Relaxed structures from a DFT study of Y on Si's site in GeSi3 (P-4m2)

They can include metastable forms and reference structures, such as a clean host or a free molecule. Learned potentials proposed many of the starting structures, and made any amorphous part.

A periodic cell (Ge12Si35Y, atomic moments summing to 0.5 μB), relaxed in r2SCAN:
48
Lattice="-3.8855 -7.7711 -5.4926 3.8855 -7.7711 5.4926 -7.7711 3.8855 5.4926" pbc="T T T"
Si -5.789 -5.858 -2.78
Si -1.963 -11.588 -1.421
Si -5.861 -7.732 -1.37
Si -5.832 -3.92 -1.427
Si -1.902 -7.721 -1.33
Si -1.916 -3.791 -1.32
Ge -3.887 -11.649 0.016
Ge -0.043 -11.641 -0.034
Ge -7.784 -7.769 0.043
Ge -3.897 -7.748 0.017
Ge -7.751 -3.866 0.046
Ge -3.901 -3.862 0.016
Ge 0.014 -7.799 0.069
Ge 0.02 -3.873 0.08
Y 0.32 -14.189 1.014
Si -0.037 -9.777 1.395
Si -3.894 -9.701 1.408
Si -0.019 -5.853 1.435
Si -7.76 -5.816 1.421
Si -3.877 -5.802 1.406
Si -3.865 -1.935 1.425
Si -7.738 -1.91 1.464
Si 0.012 -1.925 1.513
Si -5.847 -9.657 2.749
Si 1.891 -9.727 2.708
Si -5.806 -5.789 2.75
Si -1.96 -9.731 2.76
Si -1.956 -5.826 2.781
Si 1.924 -5.77 2.757
Si -9.68 -5.745 2.782
Si -5.79 -1.916 2.779
Si -1.96 -1.916 2.808
Si -9.538 -1.851 2.957
Si -5.77 -11.642 4.042
Si 1.803 -7.755 4.013
Si -1.964 -7.786 4.099
Si -5.853 -7.713 4.088
Si -5.844 -3.865 4.108
Si -1.949 -3.878 4.114
Si -5.828 0.031 4.116
Ge -7.845 2.986 4.85
Ge -3.909 -7.768 5.508
Ge -0.04 -7.767 5.528
Ge -3.902 -3.876 5.506
Si -3.909 -5.82 6.893
Si 0.021 -5.825 6.907
Si -3.911 -1.941 6.913
Si -1.938 -5.829 8.209

A periodic cell (Ge24Si71Y, atomic moments summing to 0.5 μB), relaxed in r2SCAN:
96
Lattice="7.7711 0 -10.9852 3.8855 11.6566 -5.4926 7.7711 3.8855 10.9852" pbc="T T T"
Si 9.697 9.734 -13.703
Si 9.724 7.771 -12.391
Si 9.69 11.695 -12.375
Si 13.624 11.684 -12.349
Ge 7.789 7.746 -10.991
Ge 11.653 7.792 -10.973
Ge 7.768 11.646 -10.966
Ge 11.646 11.675 -10.985
Y 8.122 1.319 -9.865
Si 7.776 5.81 -9.591
Si 11.653 5.849 -9.571
Si 7.796 9.694 -9.604
Si 11.663 9.742 -9.571
Si 15.504 13.596 -9.619
Si 5.858 1.922 -8.278
Si 5.858 9.691 -8.27
Si 5.842 5.823 -8.236
Si 9.707 5.861 -8.24
Si 9.716 9.736 -8.232
Si 13.606 9.724 -8.229
Si 9.943 2.047 -8.012
Si 5.902 11.664 -6.955
Si 5.846 3.856 -6.923
Si 5.837 7.769 -6.891
Si 9.717 7.798 -6.89
Si 13.603 7.785 -6.886
Si 9.704 11.69 -6.889
Si 13.597 11.672 -6.89
Si 9.745 3.999 -6.803
Ge 3.914 3.866 -5.509
Ge 7.759 3.907 -5.479
Ge 3.891 7.721 -5.485
Ge 7.775 7.777 -5.488
Ge 11.659 7.794 -5.49
Ge 11.652 11.677 -5.491
Ge 15.543 11.665 -5.491
Ge 11.687 3.94 -5.442
Ge 7.776 11.684 -5.444
Si 3.891 1.947 -4.09
Si 7.763 1.961 -4.082
Si 3.899 5.785 -4.079
Si 7.772 5.848 -4.07
Si 11.674 5.88 -4.053
Si 7.782 9.719 -4.08
Si 11.655 9.741 -4.092
Si 15.544 9.733 -4.08
Si 11.696 13.616 -4.077
Si 15.553 13.611 -4.087
Si 3.883 9.659 -4.033
Si 1.96 5.836 -2.761
Si 13.59 9.741 -2.753
Si 1.945 1.994 -2.749
Si 5.82 1.968 -2.741
Si 9.705 1.95 -2.747
Si 5.832 5.844 -2.729
Si 9.719 5.845 -2.732
Si 13.618 5.901 -2.74
Si 5.851 9.747 -2.732
Si 9.724 9.72 -2.738
Si 9.772 13.611 -2.733
Si 13.625 13.614 -2.732
Si 13.465 3.917 -1.484
Si 1.919 3.933 -1.389
Si 5.823 3.905 -1.383
Si 9.701 3.897 -1.4
Si 5.823 7.796 -1.386
Si 9.722 7.786 -1.383
Si 13.617 7.831 -1.387
Si 9.725 11.665 -1.397
Si 13.611 11.672 -1.394
Ge 3.873 3.905 0.008
Ge 7.768 3.896 0.012
Ge 11.619 3.91 0.029
Ge 15.528 7.743 0.017
Ge 7.774 7.783 0.009
Ge 11.668 7.778 0.013
Ge 7.792 11.624 0.015
Ge 11.664 11.665 0.007
Si 7.761 5.843 1.412
Si 11.658 5.85 1.439
Si 7.79 9.71 1.436
Si 11.664 9.726 1.416
Si 11.65 13.617 1.407
Si 3.938 1.99 1.455
Si 9.702 5.844 2.744
Si 9.663 13.595 2.699
Si 5.823 5.84 2.752
Si 9.729 9.721 2.768
Si 5.832 3.905 4.102
Si 9.723 3.908 4.096
Si 9.725 7.778 4.104
Si 9.713 11.679 4.096
Ge 11.597 14.699 4.86
Ge 7.779 3.897 5.495
Ge 7.778 7.791 5.497
Si 7.778 5.847 6.896

A periodic cell (Ge12Si35Y, atomic moments summing to 0.6 μB), relaxed in r2SCAN:
48
Lattice="-3.8855 -7.7711 -5.4926 3.8855 -7.7711 5.4926 -7.7711 3.8855 5.4926" pbc="T T T"
Si -1.972 -5.804 -2.783
Si -5.868 -5.878 -2.61
Si -1.976 -11.674 -1.433
Si -1.913 -7.748 -1.428
Si -1.884 -3.93 -1.383
Si -5.803 -7.825 -1.344
Si -5.833 -3.934 -1.325
Ge -7.742 -7.825 0.046
Ge -3.828 -7.803 0.015
Ge 0.021 -7.773 0.03
Ge -3.83 -3.901 0.003
Ge -3.862 -11.71 0.077
Ge -7.752 -3.894 0.075
Y -0.205 -13.169 0.804
Si -3.847 -9.738 1.43
Si -7.72 -5.869 1.425
Si -3.804 -5.842 1.384
Si 0.032 -5.845 1.45
Si -3.827 -1.998 1.44
Si 0.036 -2.005 1.429
Si 0.013 -9.737 1.518
Si -7.744 -1.975 1.498
Si -9.682 -5.822 2.745
Si -5.735 -5.846 2.729
Si -5.802 -9.795 2.767
Si -1.948 -9.769 2.824
Si -1.902 -5.87 2.79
Si -5.769 -1.977 2.78
Si -1.892 -1.977 2.787
Si -5.768 -11.751 4.095
Si 1.983 -7.861 4.105
Si -5.675 -7.813 4.052
Si -1.891 -7.81 4.136
Si -5.787 -3.922 4.113
Si -1.901 -3.923 4.121
Si -5.796 -0.046 4.127
Ge -7.701 -6.851 4.879
Ge -7.708 3.672 5.446
Ge 0.063 -7.829 5.538
Ge -3.85 -3.928 5.528
Ge -7.738 -0.048 5.537
Ge -3.819 -7.828 5.564
Si -3.862 -5.867 6.914
Si -3.862 -1.989 6.93
Si 0.034 -5.902 6.959
Si -1.918 -5.897 8.244
Si -5.784 -5.887 8.258
Si -5.787 -2.015 8.284

A periodic cell (Ge24Si71Y, atomic moments summing to 0.5 μB), relaxed in r2SCAN:
96
Lattice="7.7711 0 -10.9852 3.8855 11.6566 -5.4926 7.7711 3.8855 10.9852" pbc="T T T"
Si 9.735 9.689 -13.758
Si 9.728 7.761 -12.397
Si 13.614 11.669 -12.405
Si 9.697 11.556 -12.322
Ge 11.671 7.774 -11
Ge 11.678 11.648 -10.991
Ge 7.758 0.176 -10.929
Y 7.519 2.719 -9.672
Si 11.652 5.833 -9.601
Si 7.783 5.931 -9.569
Si 11.667 9.713 -9.586
Si 15.543 13.602 -9.598
Si 7.749 9.75 -9.54
Si 9.775 1.925 -8.258
Si 13.606 13.593 -8.252
Si 9.734 5.808 -8.236
Si 5.815 9.701 -8.22
Si 9.719 9.716 -8.246
Si 13.609 9.705 -8.247
Si 5.798 3.847 -6.87
Si 9.757 3.849 -6.903
Si 5.841 7.757 -6.9
Si 9.715 7.771 -6.907
Si 13.6 7.768 -6.906
Si 5.785 11.641 -6.868
Si 9.702 11.667 -6.912
Si 13.608 11.653 -6.906
Ge 7.79 3.867 -5.515
Ge 11.674 3.902 -5.485
Ge 7.781 7.766 -5.498
Ge 11.658 7.777 -5.509
Ge 15.549 11.647 -5.498
Ge 7.764 11.658 -5.505
Ge 11.652 11.68 -5.53
Si 7.776 1.938 -4.097
Si 3.894 1.965 -4.114
Si 7.785 5.82 -4.106
Si 11.672 5.847 -4.094
Si 3.906 5.897 -4.115
Si 7.773 9.719 -4.098
Si 11.63 9.745 -4.135
Si 15.548 9.706 -4.091
Si 3.894 9.804 -4.13
Si 11.684 13.61 -4.106
Si 15.556 13.595 -4.096
Si 5.828 1.945 -2.768
Si 1.98 5.829 -2.777
Si 5.841 5.837 -2.766
Si 9.728 5.816 -2.758
Si 13.61 5.79 -2.763
Si 5.823 9.733 -2.772
Si 9.716 9.711 -2.758
Si 13.567 9.726 -2.793
Si 9.758 13.592 -2.759
Si 13.615 13.594 -2.759
Si 2.085 3.845 -1.489
Si 13.536 7.762 -1.47
Si 5.846 3.892 -1.424
Si 9.729 3.879 -1.409
Si 13.638 3.868 -1.398
Si 5.837 7.788 -1.428
Si 9.723 7.763 -1.415
Si 9.717 11.654 -1.41
Si 13.593 11.655 -1.413
Ge 15.605 8.561 -0.629
Ge 3.934 3.865 0.018
Ge 7.782 3.892 -0.019
Ge 11.675 3.873 -0.016
Ge 7.774 7.781 -0.014
Ge 11.654 7.755 0.027
Ge 7.77 11.653 -0.012
Ge 11.655 11.66 -0.008
Ge 15.544 11.751 -0.017
Ge 15.521 15.534 0.021
Si 3.932 1.929 1.42
Si 7.728 5.837 1.384
Si 11.591 5.797 1.42
Si 7.779 9.722 1.396
Si 11.651 9.719 1.397
Si 11.654 13.598 1.407
Si 5.808 5.82 2.738
Si 9.649 5.827 2.734
Si 9.712 9.715 2.744
Si 13.585 9.671 2.74
Si 9.701 13.598 2.733
Si 13.335 5.713 2.943
Si 5.833 3.879 4.082
Si 9.713 3.883 4.078
Si 9.709 7.775 4.077
Si 9.719 11.665 4.081
Ge 7.774 3.876 5.484
Ge 7.771 7.768 5.48
Ge 11.629 7.822 5.506
Ge 11.667 11.717 5.471
Si 7.78 5.828 6.88
Si 9.728 5.769 8.208

A periodic cell (Ge12Si35Y, charge -1), relaxed in r2SCAN:
48
Lattice="-3.8855 -7.7711 -5.4926 3.8855 -7.7711 5.4926 -7.7711 3.8855 5.4926" pbc="T T T"
Si -1.954 -9.747 -2.739
Si -5.913 -5.917 -2.688
Si -1.913 -5.869 -2.697
Si -2.035 -11.744 -1.439
Si -5.861 -7.833 -1.366
Si -1.931 -7.814 -1.39
Si -5.896 -3.972 -1.367
Si -1.907 -3.944 -1.375
Ge -0.033 -15.467 -0.005
Ge -3.885 -7.81 0.003
Ge -7.818 -3.922 0.043
Ge -3.89 -3.909 -0.022
Ge -0.021 -7.725 0.062
Ge -0.002 -3.829 0.062
Y -0.056 -12.845 1.019
Si -3.902 -9.758 1.405
Si -7.771 -5.875 1.424
Si -3.881 -5.847 1.374
Si -0.025 -5.779 1.442
Si -3.874 -1.993 1.42
Si 0.003 -1.847 1.394
Si -0.033 -9.726 1.457
Si -7.764 -2.001 1.476
Si -5.839 -9.826 2.75
Si -5.804 -5.883 2.744
Si -1.989 -9.794 2.794
Si 1.917 -9.801 2.757
Si -1.97 -5.874 2.763
Si 1.911 -5.927 2.771
Si -5.807 -1.999 2.775
Si -1.929 -1.976 2.753
Si -5.865 -11.758 4.091
Si -5.766 -7.871 4.053
Si 1.929 -7.87 4.084
Si -1.952 -7.828 4.106
Si -5.856 -3.939 4.108
Si -1.963 -3.931 4.096
Si -5.848 -0.061 4.119
Ge -7.787 -6.702 4.676
Ge -3.882 -7.845 5.541
Ge 0 -7.82 5.511
Ge -0.036 -3.954 5.538
Ge -3.911 -3.919 5.513
Ge -3.906 -0.052 5.532
Si -3.927 -5.878 6.897
Si -0.048 -5.899 6.943
Si -3.918 -1.992 6.927
Si -1.989 -5.913 8.246

A periodic cell (Ge12Si35Y, charge +1), relaxed in HSE06:
48
Lattice="-3.8855 -7.7711 -5.4926 3.8855 -7.7711 5.4926 -7.7711 3.8855 5.4926" pbc="T T T"
Si -5.776 -5.836 -2.805
Si -2.028 -5.822 -2.845
Si -1.99 -11.607 -1.376
Si -5.841 -7.734 -1.412
Si -1.971 -7.713 -1.423
Si -5.839 -3.928 -1.419
Si -1.968 -3.932 -1.425
Ge -7.771 -7.769 0.003
Ge -3.905 -7.759 0.001
Ge -0.026 -7.69 -0.009
Ge -7.742 -3.874 0.039
Ge -3.894 -3.877 -0.012
Ge -0.02 -3.946 -0.005
Ge -3.92 -11.654 0.07
Y -0.048 -13.634 0.479
Si -3.915 -9.685 1.43
Si -7.764 -5.838 1.399
Si -3.874 -5.813 1.385
Si -3.88 -1.962 1.411
Si -0.054 -9.553 1.545
Si -0.019 -5.823 1.472
Si -7.774 -1.952 1.471
Si -0.015 -2.08 1.554
Si -5.812 -5.794 2.72
Si -5.883 -9.707 2.775
Si -2.016 -9.703 2.821
Si 1.926 -9.742 2.755
Si -9.682 -5.793 2.763
Si -1.972 -5.825 2.79
Si 1.97 -5.819 2.8
Si -5.81 -1.944 2.759
Si -1.988 -1.944 2.808
Si -5.779 -11.698 4.083
Si -1.965 -7.76 4.138
Si 1.879 -7.813 4.094
Si -5.781 -7.722 4.086
Si -5.833 -3.881 4.103
Si -1.96 -3.887 4.132
Si -5.831 -0.008 4.105
Ge -7.777 3.198 5.217
Ge -7.761 -7.143 5.283
Ge -0.025 -7.774 5.549
Ge -3.908 -3.884 5.522
Ge -3.889 -7.783 5.561
Si -3.922 -5.819 6.908
Si -0.001 -5.836 6.949
Si -3.908 -1.93 6.899
Si -1.97 -5.862 8.222

A periodic cell (Ge12Si35Y, net moment 1 μB), relaxed in HSE06:
48
Lattice="-3.8855 -7.7711 -5.4926 3.8855 -7.7711 5.4926 -7.7711 3.8855 5.4926" pbc="T T T"
Si -6.124 -6.058 -2.69
Si -1.996 -11.644 -1.497
Si -5.967 -3.997 -1.361
Si -1.796 -3.917 -1.362
Si -5.913 -7.9 -1.329
Si -1.893 -7.823 -1.348
Ge -3.87 -3.896 -0.072
Ge -3.893 -7.798 -0.024
Ge -7.87 -3.881 0.04
Ge -0.043 -15.121 0.195
Si -3.851 -5.827 1.325
Si -3.888 -9.752 1.364
Si 0.036 -9.682 1.358
Si -7.772 -5.842 1.406
Si 0.012 -5.777 1.413
Si -3.831 -1.968 1.373
Si -7.664 -1.933 1.403
Si 0.013 -1.711 1.381
Y -0.063 -12.456 2.194
Si -1.952 -9.816 2.722
Si -5.814 -9.739 2.727
Si -1.943 -5.884 2.727
Si -9.728 -5.797 2.722
Si -5.774 -5.776 2.665
Si -1.902 -1.993 2.729
Si -5.748 -1.93 2.735
Si 1.956 -9.744 2.775
Si 1.923 -5.883 2.774
Si -9.443 -2.04 2.849
Si -5.728 -7.727 3.95
Si -1.932 -7.848 4.06
Si -5.804 -3.876 4.066
Si -1.938 -3.94 4.066
Si -5.822 0.021 4.087
Si -5.95 -11.611 4.154
Si 1.993 -7.777 4.169
Ge -7.726 -7.637 5.147
Ge -3.875 -7.78 5.476
Ge -0.007 -7.804 5.475
Ge -3.877 -3.892 5.486
Ge 0.002 -3.927 5.479
Ge -7.735 -3.836 5.502
Ge -3.933 -0.056 5.566
Ge -7.702 0.127 5.582
Si -0.16 -5.866 6.882
Si -3.925 -5.832 6.877
Si -3.915 -1.99 6.936
Si -2.042 -5.787 8.27

A periodic cell (Ge12Si35Y, charge -1), relaxed in HSE06:
48
Lattice="-3.8855 -7.7711 -5.4926 3.8855 -7.7711 5.4926 -7.7711 3.8855 5.4926" pbc="T T T"
Y -3.846 -6.637 -4.44
Si -5.847 -5.741 -2.718
Si -1.914 -11.562 -1.412
Si -5.842 -7.674 -1.372
Si -1.869 -7.67 -1.37
Si -5.832 -3.825 -1.379
Si -1.898 -3.81 -1.357
Ge -3.847 -11.602 0.015
Ge -7.764 -7.725 0.048
Ge -3.853 -7.696 -0.005
Ge -3.862 -3.826 0.012
Ge 0.039 -7.834 0.056
Ge 0.018 -3.943 0.072
Ge -7.737 -3.791 0.072
Si -0.004 -9.821 1.383
Si -3.857 -9.644 1.393
Si 0.018 -5.895 1.448
Si -7.74 -5.765 1.423
Si -3.852 -5.762 1.411
Si -3.842 -1.893 1.423
Si 0.025 -1.963 1.469
Si -7.725 -1.858 1.485
Si 1.919 -9.682 2.734
Si -5.797 -9.583 2.749
Si -1.927 -9.669 2.755
Si -1.925 -5.785 2.784
Si -9.672 -5.726 2.777
Si -5.784 -5.733 2.761
Si 1.956 -5.747 2.768
Si -1.924 -1.866 2.798
Si -9.644 -1.842 2.813
Si -5.771 -1.848 2.781
Si -5.747 -11.519 4.074
Si -5.828 -7.661 4.098
Si -1.927 -7.73 4.116
Si 1.886 -7.708 4.061
Si -5.804 -3.805 4.111
Si -1.908 -3.829 4.112
Si -5.815 0.095 4.121
Ge -7.749 2.792 4.671
Ge -7.765 -7.877 5.491
Ge -3.878 -7.727 5.516
Ge 0.01 -7.712 5.539
Ge -3.858 -3.837 5.506
Si -3.885 -5.772 6.907
Si 0.002 -5.769 6.925
Si -3.872 -1.9 6.92
Si -1.939 -5.732 8.245

A periodic cell (Ge12Si35Y, charge +1), relaxed in DD-RSH-CAM:
48
Lattice="-3.8855 -7.7711 -5.4926 3.8855 -7.7711 5.4926 -7.7711 3.8855 5.4926" pbc="T T T"
Si -2.044 -5.821 -2.857
Si -5.76 -5.836 -2.815
Si -1.989 -11.61 -1.376
Si -5.839 -7.73 -1.42
Si -1.973 -7.71 -1.431
Si -5.837 -3.932 -1.426
Si -1.969 -3.934 -1.433
Ge -7.77 -7.768 0
Ge -3.904 -7.759 0.001
Ge -0.028 -7.69 -0.009
Ge -7.739 -3.874 0.039
Ge -3.894 -3.876 -0.012
Ge -0.021 -3.947 -0.004
Ge -3.919 -11.655 0.073
Y -0.05 -13.636 0.447
Si -3.915 -9.685 1.435
Si -7.764 -5.84 1.403
Si -3.874 -5.813 1.389
Si -3.881 -1.962 1.417
Si -0.019 -5.824 1.478
Si -7.778 -1.954 1.478
Si -0.057 -9.547 1.558
Si -0.015 -2.084 1.567
Si -5.812 -5.796 2.721
Si -5.885 -9.706 2.775
Si -2.02 -9.703 2.827
Si 1.927 -9.741 2.759
Si -9.679 -5.795 2.766
Si -1.973 -5.826 2.791
Si 1.973 -5.818 2.801
Si -5.813 -1.945 2.76
Si -1.991 -1.944 2.812
Si -5.778 -11.694 4.081
Si -1.965 -7.758 4.137
Si 1.879 -7.809 4.092
Si -5.779 -7.726 4.083
Si -5.834 -3.883 4.099
Si -1.959 -3.887 4.13
Si -5.832 -0.007 4.101
Ge -7.776 3.181 5.212
Ge -7.757 -7.129 5.282
Ge -3.909 -3.884 5.523
Ge -3.888 -7.784 5.566
Ge -0.024 -7.773 5.552
Si -3.923 -5.817 6.914
Si -3.908 -1.928 6.901
Si 0.003 -5.835 6.957
Si -1.97 -5.86 8.224

A periodic cell (Ge12Si35Y, net moment 1 μB), relaxed in DD-RSH-CAM:
48
Lattice="-3.8855 -7.7711 -5.4926 3.8855 -7.7711 5.4926 -7.7711 3.8855 5.4926" pbc="T T T"
Si -6.121 -6.066 -2.697
Si -1.997 -11.646 -1.503
Si -1.895 -7.827 -1.353
Si -5.97 -4.005 -1.367
Si -1.796 -3.92 -1.37
Si -5.913 -7.906 -1.335
Ge -3.87 -3.894 -0.076
Ge -3.894 -7.798 -0.024
Ge -7.875 -3.884 0.038
Ge -0.046 -15.089 0.217
Si -3.85 -5.825 1.328
Si -3.888 -9.752 1.37
Si 0.038 -9.685 1.364
Si -7.772 -5.843 1.412
Si 0.012 -5.775 1.418
Si -3.829 -1.969 1.377
Si -7.662 -1.934 1.404
Si 0.013 -1.696 1.378
Y -0.064 -12.449 2.201
Si -1.951 -9.823 2.722
Si -5.814 -9.743 2.729
Si -1.943 -5.888 2.728
Si -9.731 -5.8 2.719
Si -5.773 -5.774 2.664
Si -1.897 -1.996 2.724
Si -5.747 -1.93 2.734
Si 1.957 -9.743 2.778
Si 1.923 -5.888 2.777
Si -9.446 -2.045 2.842
Si -5.721 -7.728 3.941
Si -1.929 -7.853 4.052
Si -5.805 -3.876 4.061
Si -1.936 -3.942 4.059
Si -5.824 0.022 4.081
Si -5.965 -11.608 4.159
Si 2.006 -7.779 4.174
Ge -7.721 -7.634 5.142
Ge -3.872 -7.778 5.476
Ge -0.003 -7.806 5.474
Ge -3.876 -3.89 5.485
Ge 0.003 -3.928 5.479
Ge -7.737 -3.835 5.503
Ge -3.935 -0.057 5.567
Ge -7.703 0.132 5.584
Si -0.165 -5.867 6.887
Si -3.926 -5.829 6.883
Si -3.916 -1.991 6.943
Si -2.045 -5.782 8.275

A periodic cell (Ge12Si35Y, charge -1), relaxed in DD-RSH-CAM:
48
Lattice="-3.8855 -7.7711 -5.4926 3.8855 -7.7711 5.4926 -7.7711 3.8855 5.4926" pbc="T T T"
Y -3.845 -6.662 -4.432
Si -5.838 -5.734 -2.728
Si -1.909 -11.56 -1.415
Si -5.839 -7.668 -1.383
Si -1.87 -7.663 -1.38
Si -5.834 -3.823 -1.384
Si -1.898 -3.808 -1.361
Ge 0.007 -11.779 0.009
Ge -3.844 -11.601 0.015
Ge -7.762 -7.725 0.043
Ge -3.852 -7.695 -0.007
Ge -3.862 -3.827 0.012
Ge 0.036 -7.838 0.056
Ge 0.019 -3.943 0.073
Ge -7.739 -3.791 0.075
Si -0.004 -9.827 1.388
Si -3.858 -9.643 1.398
Si -7.739 -5.768 1.428
Si -3.852 -5.763 1.416
Si -3.841 -1.894 1.43
Si 0.017 -5.898 1.453
Si 0.026 -1.961 1.475
Si -7.729 -1.858 1.491
Si 1.92 -9.681 2.734
Si -1.927 -9.668 2.754
Si -5.798 -9.579 2.75
Si -1.926 -5.786 2.786
Si -9.67 -5.723 2.778
Si -5.784 -5.733 2.763
Si 1.958 -5.744 2.769
Si -1.922 -1.864 2.798
Si -9.657 -1.835 2.805
Si -5.772 -1.847 2.78
Si -5.753 -11.512 4.074
Si -5.831 -7.659 4.097
Si -1.925 -7.731 4.113
Si 1.89 -7.705 4.06
Si -5.807 -3.803 4.105
Si -1.906 -3.828 4.107
Si -5.816 0.097 4.114
Ge -7.749 2.781 4.668
Ge -3.878 -7.728 5.516
Ge 0.012 -7.713 5.542
Ge -3.859 -3.837 5.505
Si -3.885 -5.772 6.91
Si 0.002 -5.767 6.93
Si -3.872 -1.9 6.923
Si -1.94 -5.728 8.246

A periodic cell (Ge12Si35Y, charge -1), relaxed in HSE06:
48
Lattice="-3.8855 -7.7711 -5.4926 3.8855 -7.7711 5.4926 -7.7711 3.8855 5.4926" pbc="T T T"
Si -1.963 -9.75 -2.744
Si -5.901 -5.912 -2.697
Si -1.926 -5.871 -2.699
Si -2.032 -11.743 -1.438
Si -5.859 -7.828 -1.368
Si -1.931 -7.819 -1.39
Si -5.898 -3.973 -1.361
Si -1.905 -3.946 -1.374
Ge -0.034 -15.472 -0.009
Ge -3.884 -7.811 0.002
Ge -7.819 -3.919 0.05
Ge -3.889 -3.909 -0.023
Ge -0.022 -7.723 0.063
Ge -0.002 -3.832 0.062
Y -0.05 -12.839 0.997
Si -3.902 -9.757 1.406
Si -7.774 -5.877 1.427
Si -3.874 -5.846 1.37
Si -0.024 -5.778 1.446
Si -3.874 -1.994 1.42
Si -0.001 -1.849 1.39
Si -0.037 -9.721 1.459
Si -7.766 -1.999 1.482
Si -5.798 -5.883 2.737
Si -5.841 -9.825 2.751
Si -1.992 -9.795 2.799
Si 1.917 -9.804 2.755
Si -1.969 -5.874 2.767
Si 1.913 -5.928 2.772
Si -5.807 -2.001 2.778
Si -1.929 -1.974 2.754
Si -5.863 -11.759 4.094
Si -5.766 -7.866 4.053
Si 1.929 -7.875 4.082
Si -1.954 -7.828 4.112
Si -5.857 -3.946 4.11
Si -1.96 -3.929 4.098
Si -5.847 -0.061 4.121
Ge -7.787 -6.683 4.671
Ge -3.885 -7.845 5.544
Ge 0.001 -7.821 5.511
Ge -0.034 -3.955 5.54
Ge -3.909 -3.921 5.51
Ge -3.904 -0.052 5.531
Si -3.927 -5.877 6.896
Si -0.046 -5.9 6.943
Si -3.917 -1.994 6.924
Si -1.989 -5.913 8.245

A periodic cell (Ge12Si35Y, charge -1), relaxed in DD-RSH-CAM:
48
Lattice="-3.8855 -7.7711 -5.4926 3.8855 -7.7711 5.4926 -7.7711 3.8855 5.4926" pbc="T T T"
Si -1.962 -9.753 -2.743
Si -5.894 -5.931 -2.704
Si -1.935 -5.879 -2.713
Si -2.025 -11.75 -1.435
Si -5.86 -7.839 -1.368
Si -1.93 -7.821 -1.396
Si -5.895 -3.986 -1.372
Si -1.906 -3.955 -1.384
Ge -0.033 -15.438 0.007
Ge -3.882 -7.813 0.001
Ge -7.817 -3.92 0.044
Ge -3.888 -3.911 -0.027
Ge -0.021 -7.716 0.06
Ge -0.005 -3.824 0.061
Y -0.062 -12.789 1.015
Si -3.904 -9.758 1.41
Si -7.772 -5.876 1.43
Si -3.873 -5.848 1.372
Si -3.873 -1.997 1.422
Si 0.001 -1.837 1.393
Si -0.039 -9.716 1.464
Si -0.024 -5.77 1.451
Si -7.765 -2.001 1.484
Si -5.797 -5.888 2.738
Si -5.842 -9.83 2.752
Si -1.994 -9.801 2.8
Si 1.917 -9.806 2.758
Si -1.969 -5.88 2.768
Si 1.914 -5.933 2.774
Si -5.805 -2.004 2.777
Si -1.928 -1.98 2.753
Si -5.867 -11.76 4.094
Si -5.773 -7.874 4.055
Si 1.933 -7.876 4.085
Si -1.954 -7.834 4.109
Si -5.856 -3.948 4.105
Si -1.957 -3.935 4.094
Si -5.849 -0.063 4.117
Ge -7.786 -6.658 4.657
Ge -3.887 -7.846 5.545
Ge 0.002 -7.822 5.512
Ge -0.031 -3.957 5.542
Ge -3.908 -3.921 5.51
Ge -3.906 -0.052 5.533
Si -3.929 -5.877 6.9
Si -0.047 -5.901 6.949
Si -3.919 -1.995 6.928
Si -1.992 -5.914 8.248

A periodic cell (Ge12Si35Y, atomic moments summing to 0.5 μB), relaxed in r2SCAN:
48
Lattice="-3.8855 -7.7711 -5.4926 3.8855 -7.7711 5.4926 -7.7711 3.8855 5.4926" pbc="T T T"
Y -3.868 -6.92 -3.365
Si -1.91 -9.667 -2.693
Si -6.114 -5.666 -2.655
Si -5.931 -7.684 -1.365
Si -1.889 -11.659 -1.347
Si -1.798 -7.696 -1.345
Si -5.91 -3.789 -1.338
Si -1.917 -3.794 -1.313
Ge -3.882 -11.637 -0.028
Ge -3.87 -7.719 -0.035
Ge -3.912 -3.867 0.01
Ge -7.82 -3.837 0.07
Ge -0.028 -12.049 0.159
Si -0.04 -9.938 1.376
Si -3.887 -9.687 1.354
Si 0.004 -5.872 1.409
Si -7.771 -5.805 1.425
Si -3.903 -5.809 1.413
Si 0.061 -1.969 1.369
Si -7.678 -1.888 1.424
Si -3.849 -1.926 1.395
Si 1.884 -9.752 2.687
Si -5.814 -9.688 2.716
Si -1.959 -9.681 2.726
Si -1.943 -5.786 2.735
Si 1.928 -5.794 2.747
Si -1.916 -1.856 2.723
Si -5.839 -5.862 2.777
Si -5.761 -1.947 2.751
Si -9.422 -1.777 2.892
Si -5.746 -11.691 3.97
Si 1.858 -7.804 3.964
Si -5.908 -7.814 4.146
Si -1.947 -7.737 4.063
Si -5.819 -3.903 4.082
Si -1.928 -3.826 4.063
Si -5.821 0 4.068
Ge -3.894 -7.768 5.461
Ge 0 -7.78 5.463
Ge -3.88 -3.871 5.478
Ge -7.74 -0.029 5.509
Ge -7.697 -4 5.582
Ge -3.937 0 5.552
Si -0.092 -5.83 6.831
Si -3.932 -5.834 6.86
Si -3.897 -1.959 6.912
Si -1.983 -5.868 8.164
Ge -3.886 -4.054 10.607
